Relaxed structures: Zr3Ba on amorphous Al2O3

The learned potential PET-MAD made the oxide and the electrode by melting and quenching. DFT then relaxed the atoms toward forces of 0.1 eV/Å.

A periodic stack of oxide and electrode (Al58Ba9O87Zr27), relaxed in r2SCAN:
181
Lattice="10.5 0 0 0 10.5 0 0 0 27.1931" pbc="T T T"
Al 3.131 5.971 0.021
O 6.455 3.366 0.188
O 6.55 5.825 0.331
O 3.812 4.224 0.399
O 9.267 4.803 0.351
Al 0.686 0.624 0.455
O 4.295 1.363 0.479
Al 6.053 1.696 0.506
Al 3.81 10.117 0.621
O 2 9.909 0.66
Al 3.126 2.668 0.766
O 1.435 5.984 0.887
Al 6.063 7.477 0.943
Al 1.341 7.911 0.855
Al 7.588 4.539 0.963
O 10.028 8.07 1.078
O 4.338 6.858 1.232
O 5.209 9.438 1.503
Al 10.477 5.304 1.566
O 0.139 1.223 2.066
O 6.475 1.366 2.208
O 8.207 9.783 2.287
O 2.771 2.535 2.497
O 6.964 7.54 2.464
O 2.207 7.973 2.47
Al 6.476 10.06 2.605
O 7.777 4.029 2.651
O 0.583 4.055 2.713
O 9.444 6.237 2.731
Al 8.895 8.076 2.784
Al 3.635 6.934 2.873
Al 9.422 0.318 3.066
Al 1.077 2.344 3.126
O 3.052 5.335 3.289
Al 6.989 2.593 3.444
O 10.285 9.288 3.534
Al 3.606 3.687 3.637
Al 8.599 5.156 3.904
Al 1.232 8.384 3.853
O 8.479 1.565 4.032
O 5.228 3.07 4.134
Al 1.269 5.063 4.146
Al 6.523 7.536 4.21
O 4.53 7.565 4.342
O 6.256 9.544 4.278
O 8.308 7.903 4.549
O 1.035 1.413 4.65
O 7.088 5.698 4.746
O 1.21 6.801 4.688
O 2.274 3.692 4.882
O 10.073 4.773 4.923
O 2.07 9.335 5.032
Al 3.566 8.536 5.664
Al 8.426 1.913 5.86
Al 5.395 2.75 5.946
Al 0.605 10.371 5.881
Al 1.942 2.251 6.022
Al 6.249 10.126 5.958
O 6.63 1.403 6.144
Al 8.61 8.033 6.283
O 9.621 0.779 6.449
O 10.376 8.594 6.443
O 4.519 9.859 6.379
O 3.776 2.159 6.472
Al 7.292 5.05 6.458
Al 1.072 7.241 6.466
O 8.571 3.623 6.703
Al 10.239 4.41 6.676
O 5.772 4.217 6.838
O 2.778 7.526 6.901
O 7.358 9.143 6.87
O 1.835 0.604 7.005
O 0.938 3.194 7.14
O 8.09 6.505 7.117
O 0.582 5.82 7.322
Al 3.624 0.574 7.54
Ba 3.21 4.953 7.821
Ba 0.04 1.445 8.966
Ba 7.157 8.105 9.328
Ba 2.481 8.631 10.036
Ba 5.627 2.22 10.263
Ba 0.016 5.444 11.271
Zr 5.13 6.918 12.195
Zr 3.549 4.604 12.264
Zr 9.091 2.313 12.745
Zr 10.169 9.808 12.815
Zr 4.147 9.935 12.841
Zr 1.632 1.628 12.937
Zr 7.001 4.559 12.963
Zr 7.89 7.741 13.03
Zr 6.864 0.295 13.349
Zr 2.806 7.285 13.805
Zr 4.417 2.379 14.065
Zr 2.111 4.152 14.672
Zr 9.689 4.338 14.726
Zr 10.482 7.306 14.693
Zr 5.517 8.218 15.078
Zr 1.972 9.793 15.083
Zr 4.942 5.377 15.161
Zr 10.188 1.311 15.332
Zr 8.315 9.377 15.381
Zr 7.206 2.811 15.512
Zr 7.756 6.197 15.751
Zr 5.123 0.383 15.889
Zr 2.343 1.692 16.575
Zr 2.325 6.164 16.713
Zr 4.31 3.351 17.017
Zr 3.77 8.618 17.662
Ba 10.345 8.626 18.239
Ba 9.75 4.4 18.524
Zr 5.567 6.047 18.478
Ba 6.784 0.452 19.296
O 7.45 5.263 19.559
Al 2.575 6.402 19.578
O 3.903 9.387 19.635
O 1.192 10.183 19.99
O 0.275 2.488 20.052
O 4.934 4.589 20.147
Al 5.082 8.049 20.207
O 9.323 7.225 20.317
O 9.141 10.132 20.316
Al 10.485 0.816 20.535
O 2.229 4.884 20.51
Al 6.561 4.214 20.701
Al 2.507 9.383 20.715
O 6.619 2.49 20.808
Al 7.678 6.649 20.832
Al 1.196 3.518 21.153
O 2.444 7.604 21.151
Al 9.381 8.669 21.343
Al 3.742 4.293 21.418
O 2.701 2.818 21.787
O 5.299 9.003 21.755
O 7.259 5.197 22.08
O 7.915 8.059 22.175
O 7.264 0.416 22.254
O 10.333 1.056 22.344
O 0.184 4.227 22.335
O 2.651 10.129 22.322
Al 6.16 1.96 22.456
O 4.949 3.437 22.709
O 0.022 8.994 22.674
Al 6.812 9.266 22.691
O 3.574 5.518 22.826
Al 2.593 6.98 22.815
O 4.735 0.961 23.13
Al 8.684 1.181 23.055
Al 4.295 9.677 23.07
Al 1.109 0.017 23.259
Al 3.433 2.164 23.25
O 7.642 2.644 23.356
Al 7.487 4.402 23.672
O 1.021 6.659 23.716
Al 0.166 5.075 23.778
O 3.488 8.182 23.825
O 1.892 1.451 24.082
Al 4.425 4.672 24.17
Al 0.145 8.181 24.249
O 5.93 9.329 24.191
O 8.81 0.217 24.467
O 8.989 4.914 24.505
O 3.408 3.271 24.73
O 6.125 4.556 24.834
O 1.354 9.423 24.775
O 0.744 4.116 25.244
Al 1.824 2.715 25.295
Al 2.861 8.69 25.392
O 9.537 7.842 25.478
O 4.15 5.72 25.719
Al 6.078 9.575 25.893
Al 8.577 0.902 26.003
Al 9.596 4.058 25.958
O 4.262 9.532 26.186
O 9.137 2.47 26.267
O 6.816 0.637 26.488
Al 5.457 4.733 26.563
O 2.373 7.575 26.615
O 7.108 8.48 26.917
Al 9.021 8.636 26.895
O 1.693 2.069 26.991
O 9.671 10.382 26.998

A periodic stack of oxide and electrode (Al58Ba9O87Zr27), relaxed in r2SCAN:
181
Lattice="10.5 0 0 0 10.5 0 0 0 26.3818" pbc="T T T"
O 4.963 2.473 0.104
O 4.368 5.407 0.1
O 0.045 7.343 0.183
O 7.211 4.202 0.284
Al 6.121 8.568 0.408
O 6.121 10.275 0.41
Al 1.115 3.358 0.535
Al 5.53 4.154 0.544
O 0.813 1.593 0.698
O 7.859 8.099 0.765
Al 2.818 5.428 0.997
Al 5.903 1.291 1.111
O 0.663 9.557 1.244
Al 8.357 3.423 1.303
O 10.121 3.914 1.381
O 4.848 8.076 1.463
O 7.625 1.747 1.588
O 2.659 3.699 1.637
Al 0.653 7.882 1.938
O 2.009 6.637 2.033
Al 0.933 0.542 2.178
O 5.348 4.13 2.427
Al 8.058 7.671 2.457
O 4.82 1.445 2.578
O 9.63 6.867 2.565
Al 3.902 3.029 2.746
Al 9.941 5.102 2.743
Al 8.255 0.538 2.768
O 8.265 4.433 2.841
O 6.621 6.774 3.039
O 2.358 0.511 3.095
O 9.96 0.855 3.103
Al 4.982 7.641 3.097
Al 6.67 5 3.326
O 7.968 9.267 3.268
Al 3.957 0.23 3.61
O 0.904 5.029 3.781
O 1.101 8.143 3.84
O 3.942 6.427 3.881
Al 2.033 6.577 3.889
O 4.731 9.135 4.125
O 7.804 1.263 4.295
O 3.183 3.259 4.383
Al 1.485 3.704 4.832
Al 9.586 1.196 4.934
O 0.216 2.519 5.146
O 6.879 4.9 5.059
Al 8.12 9.086 5.104
O 4.113 0.949 5.209
O 9.675 9.896 5.356
Al 0.653 8.856 5.47
O 7.996 7.478 5.64
Al 4.009 6.147 5.682
O 2.274 6.425 5.704
Al 7.128 1.255 5.923
Al 4.099 2.697 5.922
Al 5.166 9.097 5.937
O 6.772 9.951 5.966
Al 8.122 5.827 6.072
O 9.663 5.043 6.179
O 5.94 2.507 6.331
O 1.722 9.97 6.33
O 4.444 4.543 6.355
O 4.992 7.399 6.387
O 1.441 4.192 6.518
Al 6.168 4.256 6.545
Al 3.12 0.42 6.61
O 8.726 1.624 6.563
O 0.274 7.668 6.682
Al 10.273 3.328 6.847
Al 0.71 5.935 6.821
O 3.239 2.017 7.319
O 4.317 9.824 7.313
O 7.215 5.224 7.536
Ba 2.452 8.1 8.339
Ba 9.94 0.307 8.645
Ba 6.734 7.53 8.774
Ba 2.285 3.846 9.072
Ba 4.996 0.786 9.559
Ba 8.518 3.983 9.776
Zr 0.072 6.638 10.938
Zr 7.565 0.074 11.96
Zr 2.38 7.884 11.975
Zr 4.435 5.554 12.108
Zr 8.164 7.02 12.245
Zr 3.145 1.975 12.349
Zr 10.183 1.976 12.438
Zr 5.368 8.375 12.46
Zr 10.193 9.513 12.599
Zr 6.617 3.018 12.801
Zr 1.58 4.617 12.97
Zr 5.318 0.589 14.008
Zr 9.266 4.424 13.965
Zr 2.384 9.829 14.024
Zr 0.182 7.223 14.231
Zr 6.489 5.795 14.4
Zr 4.166 3.758 14.52
Zr 7.704 8.716 14.493
Zr 3.421 7.008 14.699
Zr 8.243 1.179 14.756
Zr 1.57 2.162 14.806
Zr 0.066 10.176 15.778
Zr 7.054 3.394 15.924
Zr 1.347 5.049 16.124
Zr 8.911 5.835 16.633
Zr 9.775 2.721 17.032
Zr 0.897 7.748 17.243
Ba 3.754 0.726 17.414
Ba 5.011 5.52 17.942
Ba 7.782 9.274 17.998
Al 7.845 3.84 19.099
O 9.305 2.772 19.153
O 4.221 7.671 19.342
O 2.579 5.072 19.444
O 1.449 7.896 19.379
O 5.672 10.287 19.39
Al 2.76 6.768 19.745
O 6.372 2.758 19.815
Al 9.182 6.648 19.961
O 1.333 2.311 20.149
Al 4.57 9.165 20.193
O 3.002 10.232 20.157
O 0.075 0.008 20.32
Al 6.535 1.018 20.337
Al 1.407 9.384 20.276
Al 10.075 1.798 20.415
O 8.022 5.224 20.374
O 8.576 8.288 20.405
O 8.231 0.692 20.523
Al 2.264 3.786 20.537
O 3.745 2.676 20.55
Al 2.65 1.319 20.903
Al 9.089 9.775 21.098
Al 5.274 3.401 21.171
O 5.32 5.186 21.155
O 2.884 6.722 21.546
O 10.241 6.536 21.584
O 4.911 8.592 21.832
O 5.762 0.76 21.925
Al 7.12 5.146 21.928
O 1.296 8.883 21.997
O 10.014 2.458 22.134
Al 4.67 6.663 22.135
O 6.992 3.296 22.198
Al 1.319 7.141 22.219
O 2.033 3.868 22.357
O 1.947 0.983 22.469
O 6.477 6.626 22.748
O 9.498 9.99 22.804
O 4.747 3.182 22.947
Al 8.615 3.05 23.056
O 8.565 4.864 23.129
Al 5.246 9.811 23.219
Al 0.791 10.205 23.188
Al 6.028 1.949 23.268
Al 1.112 2.435 23.319
Al 9.636 6.204 23.268
Al 3.377 4.084 23.543
O 4.021 5.79 23.724
O 0.817 6.492 23.82
O 6.968 9.402 23.777
O 7.749 1.663 23.918
Al 7.047 7.642 24.024
Al 8.402 0.009 24.118
O 4.958 0.845 24.23
O 4.216 8.689 24.28
O 0.395 1.141 24.365
O 8.755 7.351 24.396
O 2.681 2.852 24.675
O 1.208 9.281 24.684
Al 4.35 6.793 25.181
Al 3.785 1.575 25.335
Al 2.859 9.123 25.277
O 6.029 7.361 25.439
Al 1.201 6.575 25.516
O 9.278 9.965 25.588
O 2.758 7.376 25.835
Al 0.628 0.169 25.878
Al 9.182 8.233 25.942
O 2.841 0.232 25.965
O 1.56 4.987 26.182

A periodic stack of oxide and electrode (Al58Ba9O87Zr27), relaxed in r2SCAN:
181
Lattice="10.5 0 0 0 10.5 0 0 0 26.3835" pbc="T T T"
O 8.152 9.694 0.009
Al 3.864 1.297 0.172
O 4.708 2.863 0.168
O 5.809 7.588 0.408
O 5.14 10.495 0.445
Al 9.42 5.328 0.53
Al 2.26 5.434 0.56
Al 4.534 8.855 0.603
O 7.224 1.738 0.749
O 8.784 3.664 0.69
O 10.007 0.996 0.83
Al 6.321 3.279 0.798
Al 6.851 0.027 0.867
Al 9.879 9.759 0.907
O 0.577 5.025 1.054
O 8.346 6.45 1.145
O 2.332 7.127 1.147
Al 1.343 1.071 1.488
Al 8.884 2.117 1.573
O 5.914 4.842 1.744
Al 6.744 6.557 1.683
O 1.126 9.771 1.764
O 3.133 1.395 2.048
O 2.767 4.546 2.088
O 4.013 8.931 2.291
O 9.327 9.046 2.358
O 0.594 2.41 2.501
O 6.693 9.791 2.492
Al 1.068 4.117 2.56
Al 4.412 4.761 2.783
Al 2.985 7.574 2.761
O 8.128 2.043 3.096
O 4.293 6.445 3.283
O 6.92 7.341 3.308
Al 0.355 9.153 3.394
Al 8.008 8.87 3.515
Al 5.156 9.671 3.466
Al 3.72 1.961 3.63
O 5.147 0.885 3.921
O 1.653 7.889 3.857
O 4.628 3.494 3.961
O 0.272 4.239 4.095
O 0.338 0.264 4.246
Al 6.988 1.321 4.175
Al 0.442 2.143 4.364
Al 5.594 6.988 4.497
O 2.276 2.446 4.638
O 9.522 8.487 4.587
O 7.808 10.318 4.717
O 5.01 8.599 4.835
O 6.004 5.474 5.309
Al 9.453 0.104 5.384
O 2.452 5.59 5.396
O 6.832 2.481 5.478
O 9.532 1.924 5.57
Al 1.8 7.217 5.589
Al 5.576 3.749 5.748
Al 10.449 4.936 5.685
Al 2.559 3.877 5.823
O 8.737 4.714 5.968
O 0.163 6.654 6.2
Al 9.352 7.904 6.239
O 7.682 7.402 6.358
O 1.938 8.816 6.39
Al 8.267 3.043 6.493
O 4.059 3.425 6.638
O 0.941 3.734 6.592
Al 7.3 5.644 6.641
O 9.716 9.571 6.857
O 6.7 4.009 7.315
Zr 3.651 9.159 7.617
Al 0.836 9.553 7.757
O 0.789 0.927 7.853
Al 0.52 2.749 8.068
O 9.164 2.841 8.053
Zr 6.604 7.876 8.239
Zr 4.31 2.73 8.725
Zr 3.956 6.458 8.979
Zr 0.914 6.244 9.111
Ba 8.622 0.447 9.239
Zr 6.567 5.072 9.326
Zr 2.081 0.881 9.553
Zr 9.264 4.201 9.852
Zr 5.01 10.271 9.924
Zr 2.108 8.674 10.293
Zr 8.702 7.42 10.499
Zr 1.685 3.692 10.595
Zr 5.752 7.44 11.227
Zr 4.489 4.412 11.287
Zr 6.337 2.306 11.371
Zr 10.492 5.997 11.998
Zr 2.684 6.367 12.119
Zr 3.686 0.904 12.155
Zr 7.553 5.019 12.483
Zr 6.635 10.226 12.553
Ba 9.875 2.212 13.034
Zr 7.779 7.659 13.542
Ba 0.736 9.35 13.568
Zr 4.534 8.619 13.681
Zr 3.171 3.39 13.814
Zr 4.89 5.788 14.224
Zr 6.257 3.083 14.456
Zr 4.527 0.894 14.949
Ba 0.731 5.521 15.527
Ba 7.536 9.951 16.174
Zr 4.326 3.719 16.616
Ba 7.412 5.814 16.71
Ba 1.684 1.17 17.524
Ba 3.62 8.048 17.531
O 9.655 5.427 18.008
Ba 6.488 1.772 18.861
O 0.942 7.895 18.942
O 4.364 3.716 18.962
Al 10.104 4.114 19.117
Al 10.187 6.705 19.12
O 0.244 2.494 19.18
Al 5.036 5.425 19.257
O 3.08 1.075 19.831
O 8.776 7.624 19.836
O 8.781 0.428 19.865
O 0.638 5.287 19.963
Al 3.69 2.659 20.218
O 8.693 3.549 20.186
O 6.588 5.514 20.273
Al 9.582 1.899 20.35
Al 4.211 10.307 20.445
O 3.755 6.062 20.5
Al 1.446 8.363 20.531
O 3.14 8.786 20.496
Al 8.985 9.32 20.531
Al 2.152 5.374 20.919
Al 7.294 7.192 21.042
O 5.135 2.281 21.126
O 2.599 3.63 21.234
Al 7.63 4.503 21.322
O 0.154 9.338 21.287
Al 4.003 7.555 21.537
O 1.539 6.956 21.633
O 5.722 7.789 21.619
O 7.795 8.944 21.753
O 9.825 1.87 22.105
O 8.157 6.023 22.139
O 4.52 10.121 22.261
Al 6.222 9.501 22.496
O 7.245 3.432 22.617
Al 5.886 2.335 22.675
O 6.888 0.82 22.986
Al 2.966 3.562 22.976
O 10.497 4.902 23.047
O 2.654 5.289 23.116
Al 0.216 9.289 23.065
Al 10.479 3.141 23.249
Al 8.599 1.161 23.297
Al 1.102 6.329 23.295
O 3.505 7.788 23.255
O 10.256 7.573 23.486
O 4.576 3.26 23.642
O 1.642 2.557 23.656
Al 8.988 6.26 23.668
O 1.657 10.004 23.733
O 9.314 10.097 23.82
Al 3.907 9.504 23.949
O 5.707 8.953 24.209
O 9.222 2.47 24.397
Al 3.463 6.355 24.374
Al 2.092 1.022 24.517
O 5.234 6.016 24.524
O 7.913 7.456 24.575
O 3.812 0.709 24.68
O 1.725 6.732 24.999
Al 6.192 7.43 24.975
O 9.146 5.221 25.133
Al 8.9 8.839 25.056
Al 4.926 4.196 25.164
Al 8.337 3.66 25.302
O 6.658 3.948 25.54
O 3.382 4.989 25.692
O 3.307 8.775 25.719
O 10.485 8.687 25.975
Al 1.685 8.134 26.131
O 2.018 1.348 26.241
